Relaxed structures from a DFT study of Al(CH3)2ClI adsorbed on Al/Sc-terminated Al3Sc(111)

They can include metastable forms and reference structures, such as a clean host or a free molecule. Learned potentials proposed many of the starting structures, and made any amorphous part.

A slab (Al49C2ClH6ISc16), relaxed in rev-vdW-DF2 with the first 32 atoms held:
75
Lattice="11.5808 0 0 -5.7904 10.0292 0 0 0 27.5" pbc="T T F"
Sc 0 0 6
Al 2.895 0 6
Sc 5.79 0 6
Al 8.686 0 6
Al -1.448 2.507 6
Al 1.448 2.507 6
Al 4.343 2.507 6
Al 7.238 2.507 6
Sc -2.895 5.015 6
Al 0 5.015 6
Sc 2.895 5.015 6
Al 5.79 5.015 6
Al -4.343 7.522 6
Al -1.448 7.522 6
Al 1.448 7.522 6
Al 4.343 7.522 6
Al 1.448 0.836 8.364
Al 4.343 0.836 8.364
Al 7.238 0.836 8.364
Al 10.133 0.836 8.364
Sc 0 3.343 8.364
Al 2.895 3.343 8.364
Sc 5.79 3.343 8.364
Al 8.686 3.343 8.364
Al -1.448 5.85 8.364
Al 1.448 5.85 8.364
Al 4.343 5.85 8.364
Al 7.238 5.85 8.364
Sc -2.895 8.358 8.364
Al 0 8.358 8.364
Sc 2.895 8.358 8.364
Al 5.79 8.358 8.364
Sc 8.676 1.673 10.694
Al 1.425 4.178 10.729
Sc -0.009 6.678 10.721
Sc 5.777 6.67 10.704
Al -0.015 1.689 10.78
Sc 2.876 1.655 10.766
Al 5.783 1.678 10.794
Al -1.426 4.161 10.759
Al 4.362 4.15 10.76
Al 7.194 4.153 10.757
Al -2.904 6.721 10.774
Al 2.89 6.726 10.762
Al -4.341 9.167 10.778
Al -1.425 9.183 10.753
Al 1.464 9.185 10.804
Al 4.336 9.182 10.777
Sc 2.896 5.027 13.036
Sc 8.673 4.997 13.044
Al 10.114 2.532 13.149
Al -2.853 9.916 13.115
Sc 0.003 0.002 13.162
Al 7.225 2.528 13.196
Al 1.425 2.623 13.191
Al 4.342 2.556 13.189
Al -1.497 7.486 13.214
Al 1.49 7.501 13.186
Al 4.324 7.521 13.226
Al 7.236 7.48 13.194
Al 2.894 10.021 13.202
Al -0.014 4.989 13.271
Al 5.78 4.971 13.251
Sc 0.009 10.015 13.263
I 1.399 0.801 15.558
Al 7.809 0.54 15.799
Cl -0.218 10.02 15.798
H 7.201 3.076 16.19
H 8.96 2.82 16.305
H 2.72 8.104 16.29
C 7.978 2.372 16.526
C 2.957 9.092 16.712
H 4.051 9.222 16.673
H 7.896 2.289 17.625
H 2.66 9.086 17.775

A slab (Al49C2ClH6ISc16), relaxed in rev-vdW-DF2 with the first 32 atoms held:
75
Lattice="11.5808 0 0 -5.7904 10.0292 0 0 0 27.5" pbc="T T F"
Sc 0 0 6
Al 2.895 0 6
Sc 5.79 0 6
Al 8.686 0 6
Al -1.448 2.507 6
Al 1.448 2.507 6
Al 4.343 2.507 6
Al 7.238 2.507 6
Sc -2.895 5.015 6
Al 0 5.015 6
Sc 2.895 5.015 6
Al 5.79 5.015 6
Al -4.343 7.522 6
Al -1.448 7.522 6
Al 1.448 7.522 6
Al 4.343 7.522 6
Al 1.448 0.836 8.364
Al 4.343 0.836 8.364
Al 7.238 0.836 8.364
Al 10.133 0.836 8.364
Sc 0 3.343 8.364
Al 2.895 3.343 8.364
Sc 5.79 3.343 8.364
Al 8.686 3.343 8.364
Al -1.448 5.85 8.364
Al 1.448 5.85 8.364
Al 4.343 5.85 8.364
Al 7.238 5.85 8.364
Sc -2.895 8.358 8.364
Al 0 8.358 8.364
Sc 2.895 8.358 8.364
Al 5.79 8.358 8.364
Sc 2.898 1.661 10.702
Sc 8.678 1.67 10.715
Al -1.472 4.17 10.747
Sc 5.791 6.694 10.707
Al 1.463 9.2 10.735
Al -0.001 1.707 10.768
Al 5.784 1.723 10.768
Al 1.444 4.155 10.763
Al 4.352 4.175 10.795
Al 7.213 4.176 10.805
Al -2.896 6.704 10.799
Sc 0.012 6.678 10.76
Al 2.907 6.705 10.774
Al -4.31 9.174 10.765
Al -1.479 9.173 10.766
Al 4.305 9.175 10.772
Sc 5.787 0.031 13.042
Al -0.044 4.897 13.049
Sc 5.791 10.022 13.051
Al -1.415 2.488 13.183
Al 1.441 2.472 13.208
Al 4.344 2.534 13.244
Al 7.194 2.514 13.227
Sc 2.851 5.029 13.172
Al 5.757 4.999 13.23
Al 4.344 7.542 13.238
Al -4.332 7.568 13.209
Al -1.444 7.593 13.198
Al 1.47 7.651 13.154
Sc -2.881 5.015 13.252
Al -2.906 10.008 13.255
Al 2.891 10.023 13.264
Cl -2.544 5.203 15.831
I 1.53 5.767 15.815
H -0.02 2.319 15.948
C -0.419 2.639 16.923
Al -0.716 4.568 17.044
H 10.221 2.089 17.092
H 0.3 2.322 17.696
H -0.879 6.715 18.463
C -0.781 5.64 18.677
H -1.648 5.345 19.29
H 0.123 5.498 19.288

A slab (Al49C2ClH6ISc16), relaxed in rev-vdW-DF2 with the first 32 atoms held:
75
Lattice="11.5808 0 0 -5.7904 10.0292 0 0 0 27.5" pbc="T T F"
Sc 0 0 6
Al 2.895 0 6
Sc 5.79 0 6
Al 8.686 0 6
Al -1.448 2.507 6
Al 1.448 2.507 6
Al 4.343 2.507 6
Al 7.238 2.507 6
Sc -2.895 5.015 6
Al 0 5.015 6
Sc 2.895 5.015 6
Al 5.79 5.015 6
Al -4.343 7.522 6
Al -1.448 7.522 6
Al 1.448 7.522 6
Al 4.343 7.522 6
Al 1.448 0.836 8.364
Al 4.343 0.836 8.364
Al 7.238 0.836 8.364
Al 10.133 0.836 8.364
Sc 0 3.343 8.364
Al 2.895 3.343 8.364
Sc 5.79 3.343 8.364
Al 8.686 3.343 8.364
Al -1.448 5.85 8.364
Al 1.448 5.85 8.364
Al 4.343 5.85 8.364
Al 7.238 5.85 8.364
Sc -2.895 8.358 8.364
Al 0 8.358 8.364
Sc 2.895 8.358 8.364
Al 5.79 8.358 8.364
Sc 2.9 1.675 10.694
Al -1.436 4.183 10.724
Sc 0.001 6.68 10.726
Sc 5.794 6.669 10.699
Al 1.416 9.187 10.749
Al 0.01 1.687 10.777
Al 5.793 1.683 10.795
Sc 8.699 1.658 10.765
Al 7.206 4.147 10.764
Al 1.418 4.159 10.764
Al 4.378 4.156 10.754
Al -2.899 6.724 10.76
Al 2.898 6.72 10.774
Al -4.343 9.183 10.776
Al -1.476 9.185 10.809
Al 4.331 9.165 10.784
Sc -2.901 5.026 13.037
Sc 2.905 4.997 13.044
Al 2.844 9.927 13.116
Sc 11.574 0.002 13.161
Al 1.467 2.526 13.161
Al 4.358 2.534 13.188
Al -1.428 2.621 13.182
Al 7.234 2.553 13.198
Al 5.784 4.973 13.247
Al -4.33 7.532 13.22
Al -1.496 7.488 13.197
Al 1.503 7.498 13.208
Al 4.35 7.467 13.212
Al -2.909 10.021 13.205
Al -0.001 4.988 13.269
Sc -0.016 10.015 13.261
I 10.171 0.802 15.559
Al 3.758 0.51 15.805
Cl 0.208 10.006 15.798
H 4.345 3.054 16.177
H 2.591 2.779 16.319
H -2.711 8.07 16.305
C 3.581 2.343 16.527
C -2.961 9.057 16.722
H -4.056 9.176 16.675
H 3.68 2.265 17.625
H -2.67 9.059 17.786

A slab (Al49C2ClH6ISc16), relaxed in rev-vdW-DF2 with the first 32 atoms held:
75
Lattice="11.5808 0 0 -5.7904 10.0292 0 0 0 27.5" pbc="T T F"
Sc 0 0 6
Al 2.895 0 6
Sc 5.79 0 6
Al 8.686 0 6
Al -1.448 2.507 6
Al 1.448 2.507 6
Al 4.343 2.507 6
Al 7.238 2.507 6
Sc -2.895 5.015 6
Al 0 5.015 6
Sc 2.895 5.015 6
Al 5.79 5.015 6
Al -4.343 7.522 6
Al -1.448 7.522 6
Al 1.448 7.522 6
Al 4.343 7.522 6
Al 1.448 0.836 8.364
Al 4.343 0.836 8.364
Al 7.238 0.836 8.364
Al 10.133 0.836 8.364
Sc 0 3.343 8.364
Al 2.895 3.343 8.364
Sc 5.79 3.343 8.364
Al 8.686 3.343 8.364
Al -1.448 5.85 8.364
Al 1.448 5.85 8.364
Al 4.343 5.85 8.364
Al 7.238 5.85 8.364
Sc -2.895 8.358 8.364
Al 0 8.358 8.364
Sc 2.895 8.358 8.364
Al 5.79 8.358 8.364
Sc 2.878 1.671 10.706
Sc 0.001 6.681 10.712
Sc 5.789 6.695 10.715
Al 4.334 9.177 10.735
Al -0.008 1.707 10.764
Al 5.766 1.688 10.766
Sc 8.666 1.663 10.761
Al -1.444 4.172 10.791
Al 1.409 4.159 10.769
Al 4.366 4.162 10.764
Al 7.232 4.197 10.751
Al -2.89 6.707 10.801
Al 2.894 6.731 10.775
Al -4.304 9.174 10.761
Al -1.464 9.183 10.8
Al 1.451 9.176 10.77
Sc -5.761 10.017 13.043
Al 7.157 2.601 13.055
Sc 2.889 5.015 13.052
Sc 5.826 0.029 13.168
Al -1.388 2.475 13.184
Al 4.323 2.535 13.201
Al 0.019 4.977 13.207
Al 5.745 4.991 13.185
Sc 8.677 4.998 13.248
Al -1.444 7.548 13.239
Al 1.473 7.524 13.22
Al -4.309 7.562 13.214
Al 2.99 9.94 13.152
Al -2.882 10.012 13.244
Al 1.435 2.517 13.266
Al 4.346 7.517 13.278
I 7.154 0.765 15.806
Cl 8.696 4.609 15.83
H 4.992 3.911 15.947
C 5.44 4.003 16.949
Al 7.265 3.311 17.046
H 5.418 5.071 17.224
H 4.789 3.459 17.653
H 9.23 2.365 18.42
C 8.255 2.816 18.657
H 7.691 2.099 19.273
H 8.445 3.709 19.274

A slab (Al49C2ClH6ISc16), relaxed in rev-vdW-DF2 with the first 32 atoms held:
75
Lattice="11.5808 0 0 -5.7904 10.0292 0 0 0 27.5" pbc="T T F"
Sc 0 0 6
Al 2.895 0 6
Sc 5.79 0 6
Al 8.686 0 6
Al -1.448 2.507 6
Al 1.448 2.507 6
Al 4.343 2.507 6
Al 7.238 2.507 6
Sc -2.895 5.015 6
Al 0 5.015 6
Sc 2.895 5.015 6
Al 5.79 5.015 6
Al -4.343 7.522 6
Al -1.448 7.522 6
Al 1.448 7.522 6
Al 4.343 7.522 6
Al 1.448 0.836 8.364
Al 4.343 0.836 8.364
Al 7.238 0.836 8.364
Al 10.133 0.836 8.364
Sc 0 3.343 8.364
Al 2.895 3.343 8.364
Sc 5.79 3.343 8.364
Al 8.686 3.343 8.364
Al -1.448 5.85 8.364
Al 1.448 5.85 8.364
Al 4.343 5.85 8.364
Al 7.238 5.85 8.364
Sc -2.895 8.358 8.364
Al 0 8.358 8.364
Sc 2.895 8.358 8.364
Al 5.79 8.358 8.364
Sc 2.886 1.673 10.707
Sc 8.688 1.685 10.708
Al -2.909 6.707 10.74
Al 2.913 6.678 10.747
Sc 5.792 6.685 10.712
Al -0.001 1.715 10.769
Al 5.785 1.691 10.8
Al -1.424 4.169 10.759
Al 1.433 4.173 10.794
Al 4.349 4.168 10.797
Al 7.192 4.154 10.767
Sc 0 6.706 10.763
Al -4.313 9.174 10.769
Al -1.475 9.197 10.778
Al 1.464 9.211 10.758
Al 4.306 9.178 10.771
Sc 0.006 0.004 13.05
Sc 8.658 4.996 13.042
Al 1.575 7.557 13.045
Al 8.715 0.001 13.201
Al 1.413 2.494 13.216
Al 4.361 2.5 13.227
Al -0.071 4.972 13.181
Al 5.793 4.972 13.215
Al -1.568 7.474 13.166
Al 4.357 7.561 13.2
Al -2.92 10.01 13.22
Sc 0.009 9.987 13.171
Al -1.429 2.519 13.259
Al 7.218 2.503 13.254
Sc 2.882 5.03 13.25
Al -4.342 7.534 13.266
Cl 2.509 5.21 15.824
I -0.001 8.487 15.813
H 3.838 8.706 15.975
C 3.647 8.309 16.984
Al 2.12 7.091 17.058
H 4.565 7.795 17.316
H 3.482 9.169 17.653
H 0.291 5.873 18.402
C 1.178 6.474 18.654
H 1.841 5.842 19.268
H 0.848 7.316 19.281
